Relaxed point defects in CsK2Au3Sb2 (R-3m)

Each is one defect in a periodic cell, named by the atoms that it adds and removes. Nearby atoms may have rearranged, and its site needn't be the most stable one. Unless it was free, the lattice is the bulk crystal's, which may come from another functional.

One interstitial Te atom (Au18Cs6K12Sb12Te, charge -2), loosely relaxed in r2SCAN+rVV10:
49
Lattice="-3.1471 -9.085 7.2478 -9.4414 1.817 7.2478 -9.4414 -1.817 -7.2478" pbc="T T T"
Au -10.997 -6.286 -3.562
Au -7.923 -0.933 -3.581
Au -4.712 -0.905 -3.598
Au -9.456 -3.617 -3.492
Au -10.963 -0.983 -3.55
Au -14.08 -0.885 -3.514
K -12.585 -3.582 -1.811
K -6.254 -3.587 -1.834
Sb -12.536 -7.332 -1.646
Sb -15.814 -1.668 -1.644
Sb -9.405 -1.804 -1.519
Cs -9.468 -5.481 -0.008
Cs -12.589 -10.876 0.097
Sb -9.491 -9.2 1.679
Sb -12.433 -3.415 1.727
K -12.684 -7.137 1.845
Te -15.644 -5.413 1.81
Sb -6.317 -3.625 1.779
K -15.748 -1.984 1.853
K -3.203 -1.854 1.89
K -9.364 -1.697 1.911
Au -8.242 -4.7 3.274
Au -4.433 -4.693 3.324
Au -6.269 -1.417 3.305
Au -9.462 -7.39 3.631
Au -11.045 -4.406 3.724
Au -12.512 -1.666 3.693
Au -15.79 -7.458 3.861
Au -17.48 -4.394 3.857
Au -13.955 -4.363 3.882
K -12.661 -7.288 5.33
K -18.852 -7.207 5.401
K -6.266 -7.23 5.438
K -9.497 -1.75 5.42
Sb -9.545 -5.58 5.585
Sb -15.729 -5.405 5.655
Sb -12.56 0.143 5.666
Cs -6.395 -3.615 5.819
Cs -9.436 -9.039 7.224
Cs -15.755 -9.024 7.275
Cs -12.551 -3.622 7.251
Sb -12.616 -7.232 8.853
Sb -9.579 -1.677 8.944
Sb -6.236 -7.441 8.973
K -9.229 -5.334 9.105
K -15.778 -5.473 9.191
Au -14.158 -8.129 10.873
Au -11.067 -8.063 10.863
Au -12.556 -5.477 10.854

One interstitial Te atom (Au18Cs6K12Sb12Te), loosely relaxed in r2SCAN+rVV10:
49
Lattice="-3.1471 -9.085 7.2478 -9.4414 1.817 7.2478 -9.4414 -1.817 -7.2478" pbc="T T T"
Au -13.739 -0.987 -3.907
Au -10.829 -1.122 -3.634
Au -9.464 -3.856 -3.482
Au -7.849 -0.901 -3.502
K -12.861 -3.7 -1.875
Sb -12.705 -7.407 -1.631
Sb -9.377 -1.969 -1.589
K -6.255 -3.805 -1.548
Te -15.913 -2.693 -0.448
Cs -18.704 -0.171 0.008
Cs -12.807 -0.182 -0.024
Cs -9.505 -5.379 0.131
Sb -15.273 -9.191 1.521
Sb -12.578 -3.699 1.729
Sb -9.444 -9.096 1.755
K -12.443 -7.247 1.886
K -6.49 -7.102 1.873
Sb -6.385 -3.459 1.905
K -3.058 -1.954 1.876
K -9.576 -1.785 1.87
K -15.707 -1.767 2.573
Au -6.367 -1.158 3.19
Au -11.216 0.857 3.542
Au -15.607 -7.407 3.583
Au -17.178 -4.656 3.603
Au -1.759 -4.635 3.593
Au -7.871 -9.952 3.737
Au -9.457 -7.266 3.702
Au -14.107 -4.645 3.67
Au -10.985 -4.576 3.691
Au -4.794 -4.603 3.663
Au -12.539 -1.931 3.739
Au -7.932 -4.542 3.753
Sb -6.322 1.05 4.915
K -12.584 -7.392 5.313
K -6.308 -7.366 5.333
K -9.391 -1.833 5.349
K -18.903 -6.612 5.6
Sb -15.654 -5.601 5.598
Sb -12.585 -0.074 5.642
Sb -9.476 -5.508 5.71
Cs -9.428 -9.052 7.154
Cs -12.557 -3.652 7.263
Cs -6.33 -4.152 7.434
Sb -13.078 -7.183 8.682
Sb -9.461 -1.997 9.014
K -9.468 -5.61 9.279
Au -11.437 -8.1 10.482
Au -12.771 -5.458 10.75

One interstitial Te atom (Au18Cs6K12Sb12Te, charge -1, atomic moments summing to 0.5 μB), loosely relaxed in r2SCAN+rVV10:
49
Lattice="-3.1471 -9.085 7.2478 -9.4414 1.817 7.2478 -9.4414 -1.817 -7.2478" pbc="T T T"
Au -9.412 -3.671 -3.609
Au -7.857 -0.975 -3.621
K -12.689 -3.665 -1.877
K -6.326 -3.552 -1.758
Sb -12.549 -7.301 -1.69
Sb -9.507 -1.822 -1.696
Sb -15.761 -1.712 -1.683
Cs -9.474 -5.47 -0.049
Cs -18.885 -0.029 0.027
Sb -12.232 -3.225 1.494
Sb -9.389 -9.229 1.634
K -12.405 -7.528 1.797
Te -14.364 -4.965 1.841
Sb -6.396 -3.671 1.814
K -9.303 -1.701 1.818
K -15.689 -1.882 1.907
K -3.165 -1.78 1.934
Au -8.299 -4.699 3.361
Au -4.631 -4.617 3.538
Au -6.323 -1.605 3.476
Au -14.221 -9.954 3.615
Au -9.441 -7.435 3.618
Au -20.434 -4.523 3.606
Au -11.102 0.842 3.586
Au -15.857 -7.226 3.686
Au -17.361 -4.535 3.706
Au -11.11 -4.263 3.694
Au -12.583 -1.73 3.71
Au -14.141 0.862 3.659
Au -13.806 -4.143 4.559
K -12.786 -7.267 5.304
K -6.318 -7.251 5.347
K -9.572 -1.753 5.331
K -18.9 -7.233 5.355
Sb -9.746 -5.623 5.532
Sb -15.859 -5.436 5.712
Sb -12.609 0.099 5.713
Cs -6.719 -3.719 6.294
Cs -15.759 -8.964 7.136
Cs -9.479 -9.06 7.215
Cs -12.543 -3.58 7.576
Sb -12.68 -7.288 8.885
Sb -6.323 -7.184 8.892
Sb -9.403 -1.815 8.891
K -9.438 -5.42 9.099
K -15.801 -5.483 9.164
Au -11.067 -8.115 10.85
Au -7.884 -8.125 10.829
Au -12.61 -5.505 10.871
